Relaxed structures from a DFT study of an adatom of Si on free-standing monolayer h-BN

They can include metastable forms and reference structures, such as a clean host or a free molecule. Learned potentials proposed many of the starting structures, and made any amorphous part.

A slab (B81N81Si, charge -1, net moment 3 μB), relaxed in HSE06:
163
Lattice="22.4557 0 0 -11.2278 19.4472 0 0 0 16" pbc="T T F"
N 0 1.443 6.238
N -9.978 18.726 6.236
N 9.978 18.726 6.237
B 0 0 6.299
B 2.488 -0.002 6.276
B 4.984 -0.002 6.31
B 7.482 -0.001 6.336
B 9.979 -0.001 6.349
B 14.973 -0.001 6.341
B 17.471 -0.002 6.316
B 19.967 -0.002 6.28
N 2.495 1.44 6.271
N 4.989 1.44 6.312
N 7.484 1.44 6.34
N 14.971 1.44 6.348
N 17.466 1.44 6.32
N 19.96 1.44 6.276
B -1.243 2.155 6.281
B 1.242 2.155 6.278
B 3.735 2.156 6.304
B 6.232 2.158 6.333
B 16.223 2.158 6.342
B 18.72 2.156 6.312
N -1.248 3.602 6.293
N 1.247 3.602 6.289
N 3.741 3.601 6.312
N 6.237 3.601 6.34
N 18.714 3.601 6.322
B -2.491 4.317 6.32
B 0 4.317 6.305
B 2.491 4.317 6.312
B 4.985 4.318 6.334
B 17.47 4.318 6.345
N -2.495 5.762 6.331
N 0 5.763 6.319
N 2.494 5.762 6.323
N 4.989 5.762 6.341
B -3.74 6.48 6.347
B -1.247 6.48 6.331
B 1.246 6.48 6.327
B 3.74 6.48 6.337
N -1.248 7.924 6.337
N 1.247 7.924 6.333
N 3.742 7.923 6.341
B -2.494 8.642 6.346
B 0 8.642 6.338
B 2.494 8.642 6.339
B 4.988 8.643 6.349
N -2.495 10.084 6.345
N 0 10.084 6.338
N 2.494 10.084 6.339
N 4.989 10.084 6.346
B -3.743 10.804 6.35
B -1.248 10.804 6.342
B 1.247 10.804 6.339
B 3.742 10.804 6.342
B 6.237 10.805 6.35
N -6.237 12.245 6.348
N -3.742 12.244 6.344
N -1.248 12.245 6.339
N 1.247 12.245 6.336
N 3.742 12.244 6.338
N 6.237 12.245 6.341
N 8.732 12.245 6.344
N 11.228 12.245 6.346
N 13.723 12.245 6.348
B -7.486 12.968 6.343
B -4.991 12.966 6.343
B -2.496 12.965 6.341
B 0 12.965 6.338
B 2.495 12.965 6.337
B 4.99 12.966 6.338
B 7.485 12.968 6.338
B 9.98 12.97 6.338
B 12.475 12.97 6.34
N -7.485 14.405 6.326
N -4.99 14.405 6.334
N -2.495 14.405 6.336
N 0 14.405 6.336
N 2.494 14.405 6.334
N 4.989 14.405 6.331
N 7.484 14.405 6.324
N 9.98 14.406 6.316
N 12.475 14.406 6.317
B -8.735 15.131 6.315
B -6.24 15.128 6.327
B -3.744 15.126 6.335
B -1.248 15.125 6.338
B 1.248 15.125 6.337
B 3.743 15.126 6.333
B 6.239 15.128 6.325
B 8.734 15.131 6.313
B 11.227 15.134 6.307
N -8.732 16.566 6.288
N -6.237 16.566 6.315
N -3.742 16.565 6.331
N -1.248 16.565 6.338
N 1.247 16.565 6.338
N 3.742 16.565 6.332
N 6.237 16.566 6.316
N 8.732 16.566 6.289
N 11.227 16.566 6.273
B -9.983 17.293 6.277
B -7.49 17.289 6.301
B -4.993 17.287 6.324
B -2.497 17.286 6.337
B 0 17.286 6.342
B 2.496 17.286 6.339
B 4.993 17.287 6.327
B 7.489 17.289 6.303
B 9.982 17.293 6.278
N -7.485 18.726 6.286
N -4.99 18.726 6.321
N -2.495 18.726 6.34
N 0 18.726 6.347
N 2.495 18.726 6.343
N 4.99 18.726 6.326
N 7.484 18.726 6.29
B 12.476 -0.001 6.351
N 9.98 1.44 6.356
N 12.475 1.44 6.359
B 8.73 2.159 6.354
B 11.228 2.159 6.364
B 13.725 2.159 6.36
N 8.732 3.601 6.361
N 11.228 3.601 6.372
N 13.723 3.601 6.368
N 16.218 3.601 6.351
B 7.482 4.32 6.356
B 9.979 4.32 6.372
B 12.476 4.32 6.376
B 14.973 4.32 6.366
N 7.484 5.762 6.361
N 9.98 5.762 6.376
N 12.475 5.762 6.38
N 14.971 5.762 6.371
N 17.466 5.762 6.353
B 6.235 6.481 6.354
B 8.731 6.482 6.371
B 11.228 6.482 6.38
B 13.724 6.482 6.379
B 16.22 6.481 6.366
N -3.742 7.923 6.351
N 6.237 7.923 6.355
N 8.732 7.923 6.37
N 11.228 7.923 6.379
N 13.723 7.923 6.377
N 16.218 7.923 6.367
B -4.989 8.643 6.36
B 7.484 8.644 6.363
B 9.98 8.645 6.373
B 12.475 8.645 6.377
B 14.971 8.644 6.372
N -4.99 10.084 6.356
N 7.484 10.084 6.357
N 9.98 10.084 6.365
N 12.475 10.084 6.368
N 14.971 10.084 6.365
B -6.238 10.805 6.358
B 8.732 10.807 6.357
B 11.228 10.807 6.362
B 13.723 10.807 6.363
Si 11.22 19.441 9.764

A slab (B81N81Si, charge -2), relaxed in r2SCAN+rVV10:
163
Lattice="22.4948 0 0 -11.2474 19.4811 0 0 0 16" pbc="T T F"
N -2.499 10.101 6.728
N 0 10.101 6.723
N 2.499 10.101 6.742
B -3.748 10.822 6.733
B -1.25 10.822 6.716
B 1.249 10.822 6.726
N -3.748 12.265 6.722
N -1.249 12.265 6.706
N 1.249 12.265 6.721
B -4.997 12.986 6.744
B -2.498 12.986 6.713
B 0 12.987 6.714
B 2.499 12.988 6.747
N -2.498 14.429 6.721
N 0 14.429 6.725
B -3.748 15.15 6.744
B -1.249 15.15 6.73
N 7.499 1.442 6.83
N 9.998 1.442 6.831
B 8.748 2.162 6.833
N 6.248 3.606 6.847
N 8.748 3.606 6.839
B 7.496 4.327 6.838
B 9.999 4.327 6.848
N -0.001 5.773 6.841
N 2.498 5.772 6.83
N 4.998 5.771 6.825
N 7.498 5.771 6.829
N 9.998 5.771 6.844
B -3.748 6.492 6.843
B -1.251 6.491 6.824
B 1.246 6.491 6.812
B 3.745 6.492 6.812
B 6.246 6.493 6.819
B 8.748 6.493 6.833
B 11.249 6.493 6.848
N -3.749 7.937 6.789
N -1.25 7.937 6.77
N 1.249 7.937 6.768
N 3.748 7.936 6.782
N 6.248 7.936 6.805
N 8.748 7.936 6.828
N 11.248 7.936 6.839
N 13.748 7.936 6.832
N 16.247 7.936 6.813
B -4.997 8.657 6.784
B -2.499 8.657 6.76
B -0.001 8.657 6.751
B 2.497 8.657 6.762
B 4.997 8.659 6.787
B 7.497 8.66 6.818
B 9.998 8.66 6.837
B 12.499 8.659 6.833
B 14.999 8.657 6.812
N -4.998 10.1 6.755
N 4.998 10.101 6.779
N 7.498 10.101 6.821
N 9.998 10.101 6.844
N 12.498 10.101 6.829
N 14.998 10.1 6.793
B -6.247 10.822 6.769
B 3.748 10.824 6.76
B 6.248 10.826 6.807
B 8.748 10.828 6.848
B 11.248 10.827 6.849
B 13.749 10.823 6.814
N -6.246 12.264 6.764
N 3.748 12.265 6.763
N 6.248 12.266 6.824
N 13.749 12.264 6.821
B -7.496 12.987 6.801
B 4.999 12.991 6.805
N -7.494 14.427 6.819
N -4.996 14.428 6.753
N 2.498 14.429 6.764
N 4.997 14.43 6.833
B -6.247 15.15 6.796
B 1.25 15.151 6.755
B 3.75 15.154 6.816
N -6.244 16.592 6.819
N -3.747 16.593 6.763
N -1.249 16.594 6.752
N 1.249 16.593 6.783
B -4.998 17.314 6.801
B -2.498 17.314 6.767
B 0.001 17.315 6.78
B 2.502 17.315 6.837
N -4.996 18.757 6.822
N -2.498 18.758 6.792
N 0 18.758 6.809
B -3.749 19.478 6.814
B -1.248 19.478 6.81
N 5 1.441 6.878
N 12.498 1.441 6.876
B 3.741 2.159 6.918
B 6.245 2.161 6.852
B 11.25 2.161 6.857
B 13.754 2.16 6.924
N 1.249 3.61 6.934
N 3.748 3.607 6.885
N 11.248 3.606 6.863
N 13.747 3.607 6.915
B -0.006 4.324 6.916
B 2.492 4.325 6.883
B 4.994 4.326 6.852
B 12.501 4.326 6.881
B 15.003 4.324 6.925
B 19.995 4.326 6.948
N -2.5 5.775 6.863
N 12.498 5.771 6.863
N 14.998 5.771 6.879
N 17.496 5.773 6.879
B 13.75 6.492 6.858
B 16.25 6.491 6.857
N 8.748 12.266 6.878
N 11.249 12.265 6.874
B 7.498 12.995 6.876
B 9.998 12.996 6.912
B 12.499 12.99 6.867
N 7.495 14.429 6.925
N 12.503 14.426 6.902
B -8.746 15.152 6.882
B 6.249 15.159 6.907
N -8.74 16.59 6.918
N 3.746 16.593 6.856
B -7.498 17.314 6.883
B 5.001 17.318 6.941
N -7.492 18.756 6.905
N 2.498 18.758 6.874
B -6.25 19.477 6.869
B 1.253 19.478 6.853
B 3.755 19.477 6.949
N 2.501 1.442 6.983
N 14.996 1.442 6.977
B 1.237 2.16 7.013
B 16.258 2.157 7.04
N -1.252 3.612 6.974
N 16.246 3.608 6.979
N 18.745 3.613 6.998
B 17.502 4.325 6.953
N 9.999 14.428 6.978
B 8.745 15.164 7.006
B 11.251 15.156 6.983
N 6.243 16.593 6.965
B -9.995 17.314 7.021
N 4.993 18.756 6.993
B -8.75 19.475 6.987
N 0.003 1.453 7.121
B 18.761 2.159 7.141
B 21.228 2.161 7.123
N 8.74 16.586 7.114
N 11.262 16.583 7.061
B 7.492 17.332 7.116
N -9.981 18.752 7.063
B 6.26 19.469 7.137
B 0.016 0.001 7.239
N 17.491 1.445 7.15
B 10.004 17.302 7.237
N 10.011 18.751 7.229
N 19.992 1.468 7.263
N 7.474 18.749 7.258
B 19.986 0.004 7.646
Si 9.868 18.828 9.294

A slab (B81N81Si, charge -2, net moment 2 μB), relaxed in r2SCAN+rVV10:
163
Lattice="22.4948 0 0 -11.2474 19.4811 0 0 0 16" pbc="T T F"
N -3.748 7.938 6.442
N -1.249 7.938 6.442
N 1.249 7.938 6.443
N 3.748 7.937 6.446
N 16.248 7.937 6.445
B -4.998 8.659 6.442
B -2.499 8.658 6.439
B 0 8.658 6.44
B 2.499 8.659 6.444
N -4.997 10.101 6.438
N -2.498 10.102 6.431
N 0 10.102 6.432
N 2.498 10.101 6.44
B -6.249 10.826 6.45
B -3.749 10.823 6.435
B -1.249 10.823 6.432
B 1.25 10.823 6.437
N -3.747 12.265 6.435
N -1.249 12.265 6.43
N 1.249 12.265 6.437
B -2.5 12.987 6.435
B 0.001 12.987 6.436
N -2.498 14.429 6.437
N 0 14.429 6.439
B -1.249 15.151 6.441
N -1.249 16.593 6.444
N 4.997 1.442 6.515
N 7.497 1.442 6.467
N 9.998 1.442 6.452
N 12.499 1.442 6.468
N 14.999 1.442 6.516
B 3.737 2.156 6.534
B 6.241 2.16 6.484
B 8.746 2.162 6.457
B 11.251 2.162 6.457
B 13.755 2.16 6.485
B 16.259 2.156 6.533
N -1.249 3.612 6.524
N 1.248 3.609 6.515
N 3.747 3.607 6.495
N 6.247 3.607 6.468
N 8.748 3.607 6.452
N 11.248 3.607 6.452
N 13.749 3.607 6.469
N 16.249 3.607 6.495
N 18.748 3.609 6.514
B -2.496 4.324 6.503
B -0.002 4.324 6.503
B 2.493 4.324 6.493
B 4.993 4.325 6.474
B 7.495 4.328 6.457
B 9.998 4.329 6.451
B 12.501 4.328 6.458
B 15.003 4.325 6.474
B 17.503 4.324 6.492
N -2.499 5.775 6.467
N 0 5.775 6.467
N 2.498 5.773 6.464
N 4.998 5.772 6.457
N 7.498 5.773 6.451
N 9.998 5.773 6.451
N 12.498 5.773 6.452
N 14.998 5.772 6.457
N 17.498 5.773 6.464
B -3.747 6.492 6.458
B -1.249 6.491 6.46
B 1.248 6.492 6.459
B 3.746 6.493 6.457
B 6.246 6.495 6.454
B 8.748 6.497 6.455
B 11.249 6.497 6.455
B 13.75 6.495 6.454
B 16.25 6.493 6.456
N 6.248 7.938 6.453
N 8.748 7.938 6.462
N 11.248 7.938 6.462
N 13.748 7.938 6.453
B 4.998 8.661 6.453
B 7.498 8.665 6.467
B 9.998 8.668 6.476
B 12.498 8.666 6.466
B 14.998 8.661 6.451
N 4.998 10.102 6.456
N 7.498 10.103 6.484
N 9.998 10.104 6.504
N 12.498 10.103 6.483
N 14.999 10.102 6.455
B 3.75 10.826 6.452
B 6.25 10.831 6.481
B 8.749 10.838 6.52
B 11.247 10.838 6.52
B 13.746 10.831 6.48
N -6.246 12.265 6.455
N 3.747 12.265 6.458
N 6.247 12.266 6.499
N 13.75 12.266 6.499
B -7.501 12.992 6.489
B -5 12.988 6.45
B 2.502 12.988 6.452
B 5.002 12.992 6.489
N -7.494 14.428 6.51
N -4.996 14.429 6.457
N 2.498 14.429 6.459
N 4.995 14.428 6.507
B -6.254 15.152 6.492
B -3.752 15.151 6.451
B 1.253 15.151 6.453
B 3.755 15.152 6.491
N -6.248 16.593 6.505
N -3.749 16.593 6.457
N 1.25 16.593 6.458
N 3.749 16.593 6.504
B -5.006 17.313 6.485
B -2.502 17.314 6.452
B 0.003 17.314 6.453
B 2.508 17.313 6.486
N -5 18.758 6.49
N -2.5 18.758 6.454
N 0.001 18.758 6.454
N 2.501 18.758 6.491
B -6.262 19.474 6.531
B -3.755 19.477 6.471
B -1.249 19.478 6.454
B 1.256 19.477 6.471
B 3.763 19.474 6.53
N -0.001 1.447 6.621
N 2.497 1.442 6.585
N 17.499 1.442 6.582
N 19.997 1.447 6.617
B 1.238 2.154 6.578
B 18.758 2.154 6.574
B 21.246 2.155 6.595
N 8.748 12.268 6.567
N 11.249 12.268 6.568
B 7.502 13.003 6.558
B 9.998 13.013 6.629
B 12.494 13.003 6.56
N 7.495 14.43 6.598
N 12.501 14.43 6.604
B 6.257 15.156 6.576
B 13.739 15.156 6.583
N -8.745 16.592 6.612
N 6.247 16.592 6.602
B -7.513 17.311 6.57
B 5.014 17.311 6.564
N -7.5 18.757 6.581
N 5.001 18.757 6.577
B -8.77 19.468 6.647
B 6.271 19.468 6.641
N 9.998 14.429 6.737
N 7.498 18.76 6.746
B 8.748 15.181 6.751
B 11.248 15.181 6.755
B 7.524 17.301 6.756
B 12.472 17.301 6.764
N -9.996 18.76 6.755
B 8.774 19.466 6.765
B 11.222 19.466 6.769
N 8.732 16.585 6.887
N 11.264 16.585 6.892
N 9.998 18.777 6.897
B 9.997 17.314 7.419
Si 9.992 17.306 9.57

A slab (B81N81Si, charge -2, net moment 4 μB), relaxed in r2SCAN+rVV10:
163
Lattice="22.4948 0 0 -11.2474 19.4811 0 0 0 16" pbc="T T F"
N 0 1.443 6.328
N 2.499 1.443 6.349
N 17.497 1.443 6.347
N 19.996 1.443 6.328
B 1.246 2.16 6.35
B 18.75 2.16 6.349
B 21.245 2.16 6.342
N 8.748 12.267 6.348
N 11.248 12.267 6.348
B 7.5 12.993 6.349
B 9.998 12.995 6.341
N 7.498 14.43 6.328
N 9.998 14.431 6.31
N 12.498 14.43 6.329
B 6.253 15.154 6.342
B 8.75 15.159 6.314
B 11.245 15.159 6.315
B 13.743 15.154 6.344
N -8.748 16.594 6.329
N 6.249 16.594 6.327
N 8.746 16.594 6.268
N 11.25 16.594 6.27
B 5.005 17.315 6.349
B 7.506 17.315 6.313
B 9.998 17.316 6.329
B 12.49 17.315 6.315
N -9.998 18.759 6.311
N -7.499 18.759 6.349
N 5 18.759 6.347
N 7.499 18.759 6.309
N 9.998 18.762 6.269
B -8.755 19.477 6.342
B 6.256 19.477 6.34
B 8.753 19.476 6.314
B 11.243 19.476 6.314
B 7.496 -0.002 6.369
B 9.998 -0.001 6.37
B 12.5 -0.002 6.368
N 4.998 1.442 6.363
N 7.498 1.442 6.368
N 9.998 1.442 6.369
N 12.498 1.442 6.367
N 14.998 1.442 6.361
B 3.745 2.162 6.361
B 6.246 2.163 6.368
B 8.747 2.163 6.369
B 11.249 2.163 6.369
B 13.75 2.163 6.366
B 16.251 2.162 6.36
N -1.249 3.608 6.355
N 1.249 3.608 6.359
N 3.749 3.607 6.365
N 6.248 3.607 6.368
N 8.748 3.607 6.369
N 11.248 3.607 6.368
N 13.748 3.607 6.367
N 16.247 3.607 6.364
N 18.747 3.608 6.359
B -2.498 4.326 6.363
B -0.001 4.326 6.363
B 2.497 4.327 6.367
B 4.997 4.328 6.369
B 7.497 4.329 6.37
B 9.998 4.329 6.369
B 12.499 4.329 6.369
B 14.999 4.328 6.368
B 17.499 4.327 6.365
N -2.499 5.773 6.368
N 0 5.773 6.368
N 2.499 5.772 6.37
N 4.999 5.772 6.37
N 7.498 5.772 6.37
N 9.998 5.772 6.369
N 12.498 5.772 6.369
N 14.997 5.772 6.369
N 17.497 5.772 6.369
B -3.748 6.493 6.371
B -1.249 6.492 6.371
B 1.249 6.493 6.371
B 3.748 6.493 6.372
B 6.248 6.494 6.371
B 8.748 6.495 6.369
B 11.248 6.495 6.369
B 13.748 6.494 6.37
B 16.248 6.493 6.371
N -3.749 7.937 6.373
N -1.249 7.937 6.373
N 1.25 7.937 6.373
N 3.749 7.937 6.372
N 6.248 7.937 6.37
N 8.748 7.937 6.368
N 11.248 7.937 6.368
N 13.748 7.937 6.37
N 16.247 7.937 6.372
B -4.998 8.658 6.373
B -2.499 8.658 6.374
B 0 8.658 6.374
B 2.499 8.658 6.373
B 4.999 8.659 6.371
B 7.498 8.661 6.369
B 9.998 8.661 6.367
B 12.498 8.661 6.368
B 14.997 8.659 6.371
N -4.998 10.101 6.373
N -2.499 10.101 6.374
N 0 10.101 6.374
N 2.499 10.101 6.373
N 4.999 10.101 6.37
N 7.498 10.102 6.365
N 9.998 10.102 6.362
N 12.498 10.102 6.365
N 14.997 10.101 6.37
B -6.249 10.824 6.371
B -3.749 10.823 6.374
B -1.249 10.823 6.375
B 1.25 10.823 6.374
B 3.75 10.824 6.371
B 6.249 10.826 6.366
B 8.749 10.828 6.361
B 11.247 10.828 6.361
B 13.747 10.826 6.366
N -6.248 12.266 6.369
N -3.748 12.265 6.373
N -1.249 12.265 6.374
N 1.25 12.265 6.373
N 3.749 12.266 6.368
N 6.248 12.266 6.359
N 13.748 12.266 6.36
B -7.5 12.989 6.364
B -4.999 12.988 6.372
B -2.499 12.987 6.374
B 0.001 12.987 6.374
B 2.501 12.988 6.371
B 5.001 12.989 6.363
B 12.496 12.993 6.35
N -7.498 14.43 6.356
N -4.998 14.43 6.369
N -2.499 14.43 6.373
N 0 14.43 6.373
N 2.499 14.43 6.368
N 4.999 14.43 6.355
B -6.251 15.152 6.364
B -3.75 15.151 6.372
B -1.249 15.151 6.373
B 1.251 15.151 6.371
B 3.752 15.152 6.363
N -6.248 16.594 6.36
N -3.749 16.594 6.37
N -1.249 16.594 6.372
N 1.25 16.594 6.369
N 3.749 16.594 6.358
B -7.503 17.315 6.351
B -5.002 17.315 6.367
B -2.5 17.315 6.372
B 0.001 17.315 6.371
B 2.503 17.315 6.366
N -4.999 18.759 6.366
N -2.499 18.759 6.37
N 0 18.759 6.37
N 2.5 18.759 6.364
B -6.253 19.479 6.362
B 3.754 19.479 6.36
Si 9.991 17.317 9.732

A slab (B81N81Si, charge -2), relaxed in HSE06:
163
Lattice="22.4557 0 0 -11.2278 19.4472 0 0 0 16" pbc="T T F"
N -3.741 7.924 6.734
N -1.247 7.925 6.743
N 13.724 7.924 6.741
N 16.219 7.924 6.733
B -4.988 8.643 6.725
B -2.494 8.643 6.727
B 0 8.643 6.738
B 12.477 8.646 6.749
B 14.972 8.645 6.733
N -4.989 10.085 6.71
N -2.494 10.085 6.707
N 0 10.085 6.718
N 2.495 10.085 6.737
N 14.971 10.085 6.728
B -6.237 10.806 6.719
B -3.742 10.805 6.705
B -1.247 10.804 6.708
B 1.247 10.804 6.725
B 3.742 10.804 6.747
B 13.724 10.808 6.748
N -6.237 12.246 6.724
N -3.742 12.245 6.703
N -1.247 12.245 6.704
N 1.247 12.245 6.721
B -4.99 12.967 6.718
B -2.495 12.966 6.705
B 0 12.965 6.714
B 2.495 12.965 6.74
N -4.988 14.406 6.732
N -2.494 14.405 6.713
N 0 14.405 6.72
N 2.494 14.405 6.75
B -3.743 15.127 6.73
B -1.248 15.126 6.721
B 1.247 15.126 6.74
N -3.741 16.566 6.748
N -1.247 16.566 6.734
B -2.496 17.287 6.748
B 0 17.286 6.748
B 7.483 -0.001 6.795
B 9.98 0 6.764
B 12.476 0 6.776
B 14.972 -0.001 6.828
N 7.485 1.441 6.807
N 9.981 1.441 6.772
N 12.476 1.441 6.779
N 14.971 1.44 6.826
B 6.232 2.158 6.847
B 8.731 2.16 6.788
B 11.229 2.16 6.773
B 13.727 2.16 6.796
N 6.238 3.602 6.835
N 8.733 3.602 6.787
N 11.229 3.602 6.77
N 13.724 3.602 6.784
N 16.22 3.602 6.826
B 4.985 4.318 6.849
B 7.482 4.32 6.802
B 9.98 4.321 6.773
B 12.478 4.321 6.77
B 14.975 4.32 6.791
B 17.473 4.318 6.828
N -2.493 5.763 6.797
N 0.001 5.766 6.815
N 2.495 5.764 6.821
N 4.99 5.763 6.809
N 7.485 5.763 6.786
N 9.981 5.763 6.766
N 12.477 5.763 6.758
N 14.972 5.763 6.764
N 17.468 5.763 6.78
B -3.738 6.48 6.769
B -1.245 6.481 6.784
B 1.247 6.481 6.797
B 3.74 6.481 6.799
B 6.236 6.481 6.787
B 8.732 6.483 6.771
B 11.229 6.483 6.758
B 13.726 6.483 6.753
B 16.222 6.481 6.758
N 1.248 7.925 6.756
N 3.743 7.924 6.767
N 6.238 7.924 6.77
N 8.733 7.924 6.765
N 11.229 7.924 6.754
B 2.495 8.643 6.753
B 4.989 8.643 6.764
B 7.485 8.644 6.768
B 9.981 8.646 6.763
N 4.99 10.084 6.756
N 7.485 10.085 6.771
N 9.981 10.085 6.774
N 12.476 10.086 6.755
B 6.237 10.805 6.77
B 8.733 10.808 6.786
B 11.229 10.81 6.779
N 3.742 12.244 6.75
N 6.236 12.244 6.784
N 8.733 12.246 6.814
N 11.229 12.247 6.811
N 13.724 12.247 6.766
B -7.485 12.97 6.756
B 4.99 12.966 6.777
B 7.485 12.968 6.819
B 9.981 12.973 6.846
B 12.476 12.973 6.813
N -7.483 14.407 6.782
N 4.988 14.404 6.798
B -8.733 15.135 6.849
B -6.238 15.129 6.771
B 3.742 15.126 6.783
B 6.237 15.127 6.848
N -6.234 16.566 6.803
N 1.247 16.566 6.752
N 3.74 16.565 6.8
B -4.992 17.287 6.788
B 2.496 17.286 6.781
N -4.988 18.727 6.813
N -2.494 18.727 6.764
N 0 18.727 6.759
N 2.494 18.726 6.791
B 4.985 -0.002 6.879
N 4.991 1.441 6.9
N 17.465 1.441 6.924
B 16.225 2.158 6.86
N -1.245 3.605 6.916
N 1.249 3.607 6.932
N 3.743 3.603 6.903
N 18.715 3.603 6.878
B -2.488 4.317 6.864
B 0.002 4.319 6.891
B 2.491 4.318 6.885
N 7.482 14.403 6.857
N 9.98 14.406 6.911
N 12.478 14.407 6.863
B 8.731 15.129 6.925
B 11.231 15.138 6.942
N -8.728 16.567 6.903
N 6.232 16.563 6.882
B -7.487 17.29 6.879
B 4.991 17.286 6.851
N -7.48 18.726 6.924
N 4.986 18.726 6.864
B 6.24 19.444 6.934
B 3.732 2.155 6.963
B 18.725 2.157 6.956
N 8.722 16.557 7
B 7.484 17.286 6.97
N 7.472 18.723 7.005
N 2.5 1.444 7.075
N 19.96 1.449 7.063
B -1.227 2.158 7.064
B 1.234 2.157 7.072
N 11.234 16.561 7.053
B -9.973 17.306 7.055
B -8.743 19.437 7.068
B 19.946 0.002 7.163
N 0.005 1.466 7.202
B 9.975 17.273 7.158
N -9.955 18.718 7.197
N 9.963 18.717 7.222
B 0.018 0.009 7.604
Si 10.19 18.843 9.297

A slab (B81N81Si, charge +2), relaxed in HSE06:
163
Lattice="22.4557 0 0 -11.2278 19.4472 0 0 0 16" pbc="T T F"
B 9.984 0.008 7.149
B 12.472 0.008 7.145
B 0 0.068 7.146
N 0 1.453 7.133
B 0 4.337 7.148
N 0 5.763 7.134
N 2.497 5.765 7.144
N 4.993 5.766 7.149
N 7.487 5.766 7.148
B -1.25 6.491 7.136
B 1.25 6.491 7.128
B 3.749 6.491 7.136
B 6.243 6.488 7.141
B 8.736 6.485 7.147
N -3.744 7.926 7.142
N -1.248 7.925 7.122
N 1.248 7.925 7.112
N 3.744 7.926 7.118
N 6.239 7.926 7.129
N 8.734 7.926 7.145
B -4.992 8.646 7.146
B -2.497 8.648 7.126
B 0 8.649 7.109
B 2.497 8.648 7.107
B 4.993 8.646 7.117
B 7.487 8.642 7.136
N -4.992 10.087 7.142
N -2.496 10.087 7.117
N 0 10.087 7.099
N 2.496 10.087 7.096
N 4.992 10.087 7.109
N 7.487 10.086 7.138
B -3.743 10.806 7.126
B -1.248 10.808 7.104
B 1.248 10.808 7.093
B 3.743 10.806 7.098
B 6.237 10.801 7.122
N -3.745 12.249 7.123
N -1.248 12.249 7.1
N 1.249 12.249 7.089
N 3.745 12.249 7.094
N 6.24 12.247 7.122
B -4.987 12.964 7.136
B -2.494 12.968 7.111
B 0 12.969 7.095
B 2.494 12.968 7.091
B 4.988 12.964 7.104
B 7.481 12.954 7.147
N -4.993 14.411 7.135
N -2.496 14.411 7.116
N 0 14.411 7.101
N 2.497 14.411 7.097
N 4.993 14.411 7.105
N 7.487 14.407 7.14
B -6.227 15.124 7.148
B -3.737 15.13 7.131
B -1.246 15.131 7.113
B 1.246 15.131 7.104
B 3.737 15.13 7.108
B 6.228 15.124 7.121
N -8.726 16.566 7.131
N -3.742 16.573 7.148
N -1.247 16.572 7.125
N 1.248 16.572 7.117
N 3.743 16.573 7.128
N 6.237 16.573 7.143
N 8.726 16.567 7.116
B -9.925 17.259 7.145
B -2.488 17.294 7.143
B 0 17.293 7.126
B 2.489 17.294 7.13
B 9.926 17.259 7.139
N 0 18.733 7.138
N 2.494 18.733 7.147
B 5.013 0.015 7.234
B 7.497 0.01 7.178
B 14.959 0.01 7.17
B 17.443 0.015 7.225
N 4.993 1.446 7.235
N 7.488 1.447 7.183
N 9.981 1.446 7.154
N 12.475 1.446 7.154
N 14.968 1.447 7.181
N 17.463 1.446 7.234
B -1.265 2.191 7.186
B 1.265 2.191 7.185
B 3.763 2.179 7.233
B 6.252 2.173 7.2
B 8.739 2.169 7.165
B 11.228 2.168 7.153
B 13.716 2.169 7.166
B 16.204 2.173 7.202
B 18.692 2.179 7.235
N -1.25 3.605 7.169
N 1.251 3.605 7.165
N 3.746 3.605 7.192
N 6.241 3.606 7.181
N 8.734 3.606 7.16
N 11.228 3.606 7.154
N 13.722 3.606 7.166
N 16.215 3.606 7.19
N 18.71 3.605 7.201
B -2.506 4.337 7.178
B 2.506 4.337 7.169
B 5.001 4.333 7.174
B 7.493 4.329 7.162
B 9.983 4.327 7.153
B 12.473 4.327 7.158
B 14.963 4.329 7.173
B 17.455 4.333 7.187
N -2.497 5.765 7.157
N 9.981 5.766 7.15
N 12.475 5.766 7.157
N 14.969 5.766 7.166
N 17.463 5.766 7.169
B -3.748 6.491 7.156
B 11.228 6.484 7.155
B 13.72 6.485 7.161
B 16.213 6.488 7.163
N 11.228 7.925 7.161
N 13.722 7.926 7.164
N 16.217 7.926 7.157
B 9.981 8.639 7.159
B 12.475 8.639 7.169
B 14.969 8.642 7.162
N 9.981 10.085 7.173
N 12.475 10.085 7.185
N 14.969 10.086 7.167
B -6.237 10.801 7.155
B 8.732 10.796 7.161
B 11.228 10.792 7.195
B 13.724 10.795 7.183
N -6.239 12.247 7.156
N 8.735 12.246 7.175
N 11.228 12.246 7.227
N 13.721 12.246 7.197
B 9.978 12.944 7.219
B 12.477 12.944 7.23
B -7.481 12.954 7.175
N -7.487 14.407 7.166
B -8.719 15.101 7.183
B 8.719 15.102 7.165
N -6.237 16.573 7.165
B -7.454 17.293 7.184
B -4.974 17.294 7.172
B 4.975 17.294 7.153
B 7.454 17.293 7.168
N -4.989 18.734 7.195
N -2.494 18.733 7.155
N 4.989 18.734 7.182
B 2.542 0.031 7.326
B 19.913 0.031 7.321
N 2.495 1.443 7.269
N 19.961 1.443 7.269
N 9.982 14.411 7.254
N 12.474 14.41 7.264
B 11.228 15.075 7.317
N -7.487 18.732 7.269
N 7.487 18.732 7.258
N 11.228 16.599 7.372
N -10.006 18.716 7.377
N 10.005 18.716 7.374
Si 11.225 18.007 8.911
